Relaxed structures: In0.5Ga0.5As/Al0.5Ga0.5As0.5Sb0.5 on In0.25Al0.75As(001)

Each layer is strained to the substrate's lattice, and an alloy is one quasirandom cell.

Bulk Al0.5Ga0.5As0.5Sb0.5, strained in its (001) plane (8 Al, 8 As, 8 Ga and 8 Sb atoms), relaxed in r2SCAN+rVV10:
32
Lattice="8.1614 0 0 0 8.1614 0 0 0 12.0159" pbc="T T T"
Ga 3.994 4.079 0.648
Ga 0.104 4.188 0.744
Ga 4.076 8.155 0.743
Al 8.16 8.056 0.857
As 2.083 4.123 2.181
Sb 6.096 4.104 2.204
As 2.075 8.126 2.193
As 6.081 8.12 2.195
Al 2.054 2.047 3.51
Ga 6.115 1.926 3.645
Al 2.148 6.124 3.636
Al 5.994 6.236 3.756
Sb 0.043 1.992 5.186
Sb 4.046 2.013 5.206
Sb 0.027 6.16 5.197
As 4.031 6.165 5.208
Ga 4.081 4.188 6.653
Al 8.156 4.072 6.751
Al 3.969 8.052 6.77
Al 0.126 8.158 6.885
Sb 2.079 4.107 8.312
Sb 6.08 4.118 8.325
As 2.087 8.116 8.336
Sb 6.092 8.133 8.327
Ga 2.142 1.941 9.768
Ga 6.001 2.044 9.879
Al 2.049 6.221 9.887
Ga 6.121 6.129 9.979
Sb 0.025 2.018 11.311
As 4.036 2.006 11.317
As 4.056 6.149 11.32
As 0.033 6.164 11.324

A superlattice of the two layers (12 Al, 36 As, 24 Ga, 12 In and 12 Sb atoms), relaxed in r2SCAN:
96
Lattice="8.1614 0 0 0 8.1614 0 0 0 35.912" pbc="T T T"
Ga 4.096 4.171 0.606
Ga 8.128 4.11 0.674
Ga 4.076 8.073 0.66
In 8.159 8.14 0.798
As 2.05 4.099 1.987
As 6.092 4.177 2.075
As 2.184 8.147 2.178
As 5.974 8.055 2.215
Ga 6.07 6.073 3.646
In 2.107 2.103 3.668
In 6.055 2.078 3.658
In 2.075 6.061 3.7
As 8.036 6.111 5.089
As 8.16 2.035 5.181
As 4.195 6.003 5.224
As 4.085 2.151 5.354
In 8.12 4.105 6.746
In 8.113 8.122 6.746
Ga 4.125 4.119 6.777
In 4.116 8.12 6.764
As 2.14 4.183 8.194
As 6.022 4.08 8.312
As 2.031 8.051 8.311
As 6.118 0.004 8.428
In 2.077 2.073 9.742
Ga 2.079 6.078 9.733
Ga 6.089 6.085 9.74
Ga 6.081 2.08 9.756
As 0 6.005 11.061
As 8.054 2.156 11.174
As 4.089 6.11 11.189
As 4.188 2.041 11.297
Ga 4.114 4.11 12.644
Ga 8.121 4.121 12.614
Ga 4.134 8.123 12.631
In 8.115 8.124 12.578
As 2.126 0.005 13.991
As 2.028 4.08 13.952
As 6.127 4.189 14.085
As 6.045 8.053 14.163
In 2.04 2.043 15.58
In 6.126 2.063 15.617
In 2.054 6.12 15.567
Ga 6.105 6.099 15.633
As 4.151 6.112 17.119
As 8.09 6.141 17.094
As 0.018 2.032 17.224
As 4.067 2.039 17.197
Ga 0.055 4.129 18.516
Ga 4.036 4.092 18.518
Ga 4.094 8.143 18.541
Al 8.151 8.127 18.567
As 2.055 8.119 19.94
As 2.053 4.128 19.95
As 6.108 8.127 19.977
Sb 6.119 4.092 20.065
Al 2.052 2.042 21.271
Al 2.118 6.129 21.406
Ga 6.119 1.9 21.465
Al 6.018 6.255 21.552
Sb 0.06 1.983 22.977
Sb 4.031 2.013 22.989
Sb 0.032 6.166 23.006
As 4.024 6.175 22.965
Ga 4.079 4.2 24.425
Al 8.157 4.065 24.538
Al 3.967 8.05 24.548
Al 0.138 0.001 24.682
Sb 2.08 4.108 26.095
Sb 6.076 4.121 26.107
As 2.095 8.112 26.122
Sb 6.094 8.136 26.104
Ga 2.142 1.937 27.546
Ga 6.001 2.044 27.661
Al 2.048 6.221 27.67
Ga 6.125 6.136 27.762
Sb 0.029 2.019 29.097
As 4.032 1.999 29.092
As 0.041 6.171 29.114
As 4.052 6.161 29.098
Ga 3.984 4.079 30.415
Ga 0.119 4.191 30.548
Ga 4.074 8.159 30.552
Al 0.005 8.062 30.669
As 2.107 4.121 31.987
Sb 6.079 4.11 31.953
As 2.079 8.133 32.022
As 6.082 8.12 32.004
Al 2.068 2.056 33.346
Ga 6.109 1.957 33.411
Al 2.18 6.119 33.454
Al 5.968 6.208 33.534
Sb 0.011 6.08 34.919
Sb 4.085 2.021 35.025
Sb 0.009 2.086 34.961
As 4.054 6.144 35.049
